Relaxed surfaces of Ca3PtO6 (R-3)

Miller indices refer to the conventional cell with roughly a = 9.4 Å, c = 10.9 Å. A slab's termination, or an adsorbate's site, needn't be the most stable one. Unless it was free, the lattice is the bulk crystal's, which may come from another functional.

A (11-20) slab (18 Ca, 36 O and 6 Pt atoms, net moment 12 μB), relaxed in r2SCAN with the first 23 atoms held:
60
Lattice="6.5256 0 0 -0.4577 9.0537 0 0 0 29.0391" pbc="T T F"
O 2.396 8.052 12.14
O 5.841 3.448 12.204
Ca 3.534 3.724 12.312
O 2.769 1.606 12.767
O 5.901 6.176 12.796
Ca 0.361 1.476 12.902
O 5.117 0.033 13.145
O 1.631 4.664 13.181
Pt 3.263 0 13.772
Pt -0.229 4.527 13.772
O 4.437 4.39 14.363
O 0.951 9.021 14.399
Ca 5.707 7.577 14.642
O 0.166 2.878 14.748
O 3.299 7.447 14.776
Ca 2.534 5.33 15.232
O 0.226 5.605 15.339
O 3.672 1.001 15.404
Ca 1.511 1.642 16.136
Ca 4.786 2.885 16.102
O 2.625 3.525 16.835
O 5.613 7.975 16.899
Ca 3.305 8.25 17.006
O 5.61 7.899 7.505
Ca 3.359 8.084 7.755
O 2.52 6.013 7.885
O 6.144 1.536 8.1
Ca 0.219 6.075 8.202
O 4.892 4.744 8.515
O 1.459 9.004 8.503
Pt -0.409 9.042 8.999
Pt 3.11 4.681 9.147
O 4.213 8.882 9.643
O 1.222 4.534 9.668
Ca 5.948 3.062 9.884
O -0.071 7.398 10.034
O 3.591 3.015 10.11
Ca 2.789 0.858 10.492
O 0.484 1.085 10.599
O 3.409 5.558 10.829
Ca 4.582 7.479 11.423
Ca 1.244 6.197 11.479
O 6.155 1.685 17.479
O 2.529 6.114 17.514
Ca 0.111 5.963 17.595
O 4.93 4.49 17.794
O 1.873 0.147 17.893
Pt 6.523 0.018 18.454
Pt 3.08 4.486 18.483
O 4.178 8.986 19.002
O 1.197 4.477 19.196
Ca 5.921 3.013 19.286
O -0.058 7.374 19.445
O 3.557 2.91 19.465
Ca 2.681 0.816 19.941
O 0.376 1.059 20.036
O 3.666 5.594 19.981
Ca 1.622 6.372 20.479
Ca 4.56 7.548 20.65
O 2.585 8.127 21.289

A (11-20) slab (18 Ca, 36 O and 6 Pt atoms, net moment 12 μB), relaxed in r2SCAN with the first 20 atoms held:
60
Lattice="6.5256 0 0 -0.4577 9.0537 0 0 0 28.4049" pbc="T T F"
O 2.396 8.052 12.204
O 5.841 3.448 12.269
Ca 3.534 3.724 12.376
O 2.769 1.606 12.832
O 5.901 6.176 12.86
Ca 0.361 1.476 12.966
O 5.117 0.033 13.209
O 1.631 4.664 13.245
Pt 3.263 0 13.836
Pt -0.229 4.527 13.836
O 4.437 4.39 14.427
O 0.951 9.021 14.464
Ca 5.707 7.577 14.706
O 0.166 2.878 14.813
O 3.299 7.447 14.841
Ca 2.534 5.33 15.297
O 0.226 5.605 15.404
O 3.672 1.001 15.468
Ca 1.511 1.642 16.2
Ca 4.786 2.885 16.167
O 5.608 7.876 7.61
O 2.599 3.493 7.743
Ca 3.344 8.099 7.838
O 6.092 1.5 8.163
O 2.485 6.146 8.21
Ca 0.208 5.998 8.31
O 1.429 9.048 8.568
O 4.873 4.738 8.668
Pt -0.413 9.026 9.074
Pt 3.045 4.529 9.171
O 4.22 8.874 9.728
O 1.168 4.477 9.815
Ca 5.904 3.038 9.937
O -0.062 7.401 10.112
O 3.579 2.93 10.22
Ca 2.782 0.83 10.569
O 0.464 1.065 10.661
O 3.396 5.536 10.817
Ca 1.276 6.169 11.507
Ca 4.55 7.396 11.461
O 5.534 7.977 17.017
Ca 3.266 8.196 17.098
O 2.772 3.141 17.423
O 6.191 1.754 17.548
O 2.47 5.988 17.509
Ca 0.101 6.033 17.659
O 1.836 0.076 17.858
O 4.943 4.586 17.963
Pt 6.517 0.086 18.527
Pt 3.136 4.602 18.731
O 4.541 0.226 19.122
Ca 2.641 1.605 19.292
Ca 5.919 3.023 19.396
O 1.186 4.441 19.398
O -0.02 7.424 19.609
O 0.531 1.137 20.118
O 3.761 3.353 20.09
O 3.494 6.101 20.129
Ca 1.423 6.157 20.589
Ca 4.638 7.817 20.572

A (01-12) slab (18 Ca, 36 O and 6 Pt atoms, net moment 12 μB), relaxed in r2SCAN:
60
Lattice="6.5256 0 0 0 9.389 0 0 0 27.3711" pbc="T T F"
O 6.36 8.594 7.499
O 3.424 3.756 7.562
Ca 5.786 3.765 7.825
O 5.531 1.727 8.141
Ca 4.785 7.087 8.124
O 2.637 6.379 8.223
Ca 3.252 1.621 8.415
O 4.103 8.96 8.997
Pt 6.032 0.119 9.083
O 1.02 4.138 9.094
Pt 2.895 4.728 9.158
O 1.386 0.685 9.267
O 4.842 5.206 9.258
Ca 2.214 8.018 9.955
O 6.408 7.782 10.086
O 3.215 3.081 10.189
Ca 0.016 5.567 10.727
O 5.692 0.972 10.787
Ca 1.067 2.355 10.824
O 2.382 5.742 10.767
O 6.237 3.705 12.045
Ca 4.337 2.366 12.066
O 3.056 8.395 12.069
Ca 5.473 8.516 12.171
O 5.401 6.276 12.619
O 2.178 1.638 12.69
Ca 3.099 6.16 12.883
O 3.975 4.102 13.57
O 0.711 8.777 13.647
Pt 2.576 0 13.686
O 4.441 0.612 13.724
Pt 5.839 4.694 13.686
O 1.178 5.287 13.802
Ca 2.054 3.229 14.488
O 2.975 7.751 14.681
O 6.277 3.113 14.752
Ca 6.205 0.873 15.2
O 2.096 0.994 15.302
O 5.441 5.684 15.326
Ca 0.815 7.023 15.305
Ca 4.085 7.034 16.547
O 2.77 3.647 16.604
Ca 5.136 3.822 16.644
O 5.986 8.417 16.584
O 1.938 6.307 17.182
O 5.27 1.607 17.285
Ca 2.938 1.371 17.416
O 0.31 4.183 18.113
O 3.766 8.704 18.104
Pt 2.257 4.661 18.213
O 4.132 5.251 18.278
Pt 5.646 9.27 18.289
O 1.05 0.429 18.375
Ca 1.901 7.768 18.957
O 2.516 3.01 19.148
Ca 0.367 2.302 19.247
O 6.147 7.662 19.23
Ca 5.892 5.624 19.546
O 1.728 5.632 19.809
O 5.318 0.795 19.872

A (11-23) slab (24 Ca, 48 O and 8 Pt atoms, net moment 16 μB), relaxed in r2SCAN with the first 33 atoms held:
80
Lattice="6.5256 0 0 0.2288 14.7931 0 0 0 26.304" pbc="T T F"
O 5.901 3.509 11.038
O 3.443 5.693 11.06
Ca 1.282 4.8 11.446
O 5.841 13.845 11.496
O 3.299 1.234 11.643
O 4.437 11.502 11.731
Ca 3.534 13.659 11.725
Ca 5.707 1.322 11.808
Pt 6.297 12.023 12.043
Ca 0.133 7.93 12.278
O 2.54 8.018 12.443
Ca 2.534 10.386 12.361
O 1.631 12.543 12.354
Ca 4.557 4.452 12.639
O 0.226 10.2 12.59
O 2.396 3.559 13.025
O 6.463 5.743 13.048
O 0.951 1.112 13.256
Pt 2.805 1.699 13.479
O 4.659 2.286 13.703
O 5.901 12.447 13.911
O 3.443 14.632 13.934
Ca 1.282 13.739 14.319
O 5.613 7.99 14.369
O 3.299 10.173 14.516
O 4.208 5.647 14.604
Ca 3.305 7.804 14.598
Ca 5.707 10.261 14.681
Pt 6.068 6.168 14.916
Ca 6.429 2.075 15.151
Ca 2.305 4.532 15.234
O 1.402 6.689 15.228
O 2.312 2.164 15.316
O 3.422 11.01 7.72
O 1.289 12.573 7.759
O 6.071 9.146 8.312
Pt 3.046 12.721 8.371
O 5.638 4.927 8.469
Ca 1.337 10.303 8.496
O 3.439 7.132 8.812
O 4.238 2.709 8.858
Ca 3.347 4.847 8.875
O 4.781 12.906 8.936
Ca 5.846 7.133 9.02
Pt 6.059 3.208 9.156
O 1.456 3.715 9.356
Ca 0.231 13.821 9.37
O 2.535 14.191 9.503
O 0.063 1.367 9.6
Ca 2.409 1.63 9.632
Ca 4.732 10.351 9.641
O 2.588 9.456 10.182
O 0.232 11.541 10.243
O 1.144 6.949 10.394
Pt 3.008 7.581 10.608
O 4.853 8.161 10.86
O 6.548 4.315 15.494
Ca 4.536 13.36 15.496
O 2.408 12.561 15.911
O 6.385 14.709 15.882
O 0.92 10.127 16.081
Pt 2.797 10.652 16.343
O 4.667 11.229 16.578
O 5.71 6.535 16.836
O 3.133 8.721 16.792
Ca 0.933 8.048 17.032
Ca 3.134 1.758 17.331
O 5.44 2.083 17.353
Ca 5.421 4.347 17.406
O 3.11 4.207 17.496
O 4.291 14.502 17.584
Pt 5.986 0.191 17.783
Ca 6.41 10.957 18.017
Ca 2.387 13.359 18.05
O 1.281 0.722 18.09
O 2.32 11.064 18.142
O 3.463 5.343 18.243
Ca 4.425 7.697 18.214
O 6.635 13.243 18.432
O 6.136 8.872 18.609

A (21-34) slab (30 Ca, 60 O and 10 Pt atoms, net moment 20 μB), relaxed in r2SCAN:
100
Lattice="6.5256 0 0 0.4577 20.8466 0 0 0 24.0803" pbc="T T F"
O 4.316 10.42 7.616
O 5.713 12.646 7.595
Ca 0.254 6.695 7.732
O 1.597 20.467 7.743
O 2.348 7.072 7.802
O 2.625 2.036 7.895
Ca 4.793 2.765 7.886
O 6.219 4.505 7.928
Ca 3.413 12.495 8.005
O 6.402 16.836 8.017
O 4.725 0.51 8.071
O 6.605 8.978 8.145
Ca 2.465 9.223 8.144
Pt 6.126 10.861 8.067
Pt 2.877 0.166 8.265
O 1.509 11.339 8.34
O 3.595 14.743 8.253
Ca 6.011 14.734 8.45
Ca 1.597 18.147 8.429
O 3.725 19.169 8.474
O 4.034 4.114 9.527
Ca 6.395 0.296 9.617
O 5.509 6.518 9.615
Ca 4.95 17.625 9.593
Ca 3.188 6.297 9.705
Pt 5.92 4.603 9.842
O 1.246 14.344 9.827
O 2.718 16.8 9.865
O 2.172 0.554 9.999
O 6.284 2.611 9.952
Ca 2.115 2.957 10.015
O 5.991 10.89 9.983
Pt 3.114 14.896 10.096
O 1.277 5.078 10.198
O 3.277 8.707 10.164
O 6.828 18.909 10.16
O 3.508 12.95 10.264
Ca 5.664 8.616 10.353
O 4.986 15.384 10.441
Ca 1.362 12.097 10.607
O 5.36 0.219 11.65
O 4.465 18.684 11.617
O 0.928 8.234 11.708
Ca 4.588 11.588 11.747
O 5.624 4.699 11.769
Ca 6.735 15.07 11.885
Pt 2.805 8.754 12.04
O 2.427 10.672 12.007
O 2.638 15.121 11.973
Ca 2.509 17.541 12.04
Pt 6.297 19.177 12.04
Ca 3.559 20.813 12.041
O 2.972 2.387 12.107
O 3.183 6.836 12.073
Ca 5.401 2.438 12.196
Ca 1.022 5.92 12.334
O 6.511 12.808 12.312
O 4.683 9.274 12.373
O 6.776 17.289 12.431
O 1.603 19.671 12.463
Ca 4.248 5.411 13.473
O 0.624 2.124 13.639
Ca 6.472 8.891 13.727
O 2.102 4.557 13.817
O 2.334 8.801 13.916
O 4.333 12.429 13.882
O 5.766 19.446 13.92
Pt 2.496 2.611 13.984
O 6.145 6.617 14.097
Ca 3.496 14.55 14.065
O 5.852 14.897 14.128
O 3.438 16.953 14.081
O 2.892 0.708 14.215
Pt 6.216 12.905 14.238
O 4.365 3.164 14.253
Ca 2.422 11.211 14.375
O 6.627 10.99 14.465
Ca 5.741 17.212 14.463
Ca 1.118 20.729 14.488
O 1.576 13.394 14.553
Ca 6.125 2.774 15.631
O 2.343 19.185 15.606
O 4.101 6.169 15.74
Ca 4.471 20.207 15.651
O 2.015 2.765 15.828
Pt 2.733 17.342 15.815
Ca 3.145 8.285 15.936
O 5.531 8.529 15.935
Pt 6.01 6.646 16.013
O 0.886 16.998 16.009
O 5.733 0.672 16.064
Ca 2.197 5.013 16.075
O 5.917 13.003 16.152
Ca 0.818 14.742 16.195
O 2.985 15.472 16.185
O 3.262 10.436 16.279
Ca 5.356 10.812 16.348
O 4.471 17.888 16.337
O 6.423 4.862 16.485
O 1.294 7.088 16.464

A (10-11) slab (12 Ca, 24 O and 4 Pt atoms, net moment 8 μB), relaxed in r2SCAN with the first 15 atoms held:
40
Lattice="6.5256 0 0 -0.2288 6.5216 0 0 0 27.1194" pbc="T T F"
O 6.294 5.668 11.239
O 3.07 0.83 12.174
Ca 5.478 1.017 12.174
O 4.431 3.143 12.221
Pt 2.576 2.668 12.633
O 0.722 2.194 13.045
Ca 6.2 4.319 13.092
O 2.083 4.506 13.092
O 5.155 6.19 14.027
Ca 2.847 6.304 14.3
O 2.985 2.189 14.487
O 6.005 3.963 15.383
Ca 0.824 2.106 15.456
O 0.945 6.331 15.58
Pt 5.61 5.811 15.892
O 5.431 6.444 7.595
Ca 3.396 0.173 7.918
O 3.041 2.277 8.134
Ca 1.023 2.32 9.018
O 6.248 4.168 8.962
O 1.213 6.506 9.058
Pt 5.87 5.989 9.345
O 3.982 5.484 9.66
Ca 4.279 3.175 9.762
O 5.668 1.317 9.892
O 2.137 3.148 10.805
Ca 2.097 5.544 10.977
Ca 4.119 3.049 16.254
O 3.74 5.357 16.271
O 5.441 1.164 16.375
O 1.942 3.06 17.203
Ca 1.843 5.402 17.585
O 6.068 5.385 17.832
Ca 5.152 0.709 18.526
O 4.177 2.828 18.66
Pt 2.259 2.318 18.947
O 2.878 0.545 18.98
O 0.426 1.77 19.31
Ca 6.034 3.785 19.351
O 1.788 4.056 19.59

A (21-31) slab (24 Ca, 48 O and 8 Pt atoms, net moment 16 μB), relaxed in r2SCAN with the first 32 atoms held:
80
Lattice="6.5256 0 0 -0.6865 14.3691 0 0 0 26.9751" pbc="T T F"
Ca 3.076 11.02 11.393
Ca 0.824 13.615 11.369
Pt 2.805 7.023 11.556
Ca 4.786 0.431 11.743
Ca 2.534 3.027 11.72
O 0.226 3.252 11.911
Ca 5.707 5.344 11.896
O 3.299 5.177 11.981
O 0.951 6.787 12.139
O 1.173 11.624 12.521
O 2.625 0.798 12.645
O 5.444 13.179 12.651
Pt 5.839 11.302 13.035
O 3.214 7.437 13.426
O -0.291 9.424 13.419
O 3.979 10.979 13.549
O 4.888 1.447 13.932
O 2.54 3.057 14.09
Ca 0.133 2.891 14.174
O 5.613 4.982 14.159
Ca 1.053 7.803 14.327
Ca 3.305 5.207 14.351
Pt 3.034 1.211 14.514
Ca 4.328 8.988 14.701
Ca 2.076 11.584 14.678
O -0.231 11.809 14.869
O 2.841 13.734 14.939
Ca 5.249 13.9 14.854
O 1.18 0.975 15.096
O 1.402 5.812 15.479
O 5.673 7.367 15.609
O 2.167 9.354 15.603
O 3.375 4.571 7.74
O 2.83 0.268 7.939
O 4.516 13.168 8.06
O 5.949 2.25 8.241
Ca 0.495 0.219 8.294
Ca 3.66 2.463 8.385
Ca 1.428 4.936 8.592
Pt 2.72 12.964 8.658
Ca 4.441 6.042 8.914
Ca 2.098 8.977 8.909
O -0.025 9.162 8.92
O 3.16 11.03 8.999
Ca 5.557 11.17 8.967
O 0.81 12.658 9.121
O 1.7 2.951 9.579
O 2.374 6.718 9.577
O 5.979 4.663 9.691
Pt 6.327 2.721 10.072
O 0.158 0.815 10.447
O 2.978 13.196 10.549
O 4.443 2.415 10.556
O 4.643 7.234 10.945
O 2.299 8.89 11.141
Ca -0.142 8.711 11.172
O 5.384 10.829 11.193
Pt 6.052 5.473 15.996
O -0.065 3.579 16.341
O 3.504 1.599 16.395
O 4.165 5.199 16.53
O 4.41 9.916 16.966
O 2.02 11.495 17.029
O 4.974 13.323 17.075
Ca -0.299 11.328 17.246
Ca 1.414 2.135 17.257
Ca 2.69 13.665 17.301
Pt 2.524 9.615 17.453
Ca 4.66 3.126 17.626
Ca 2.24 5.906 17.625
O -0.048 5.954 17.808
Ca 5.407 7.97 17.811
O 0.731 9.327 18.012
O 0.758 14.348 18.13
O 3.123 7.947 18.181
O 2.625 3.795 18.353
O 6.088 1.651 18.602
Pt 5.502 14.129 18.736
O 3.76 14.12 19.343
O 5.916 12.438 19.362
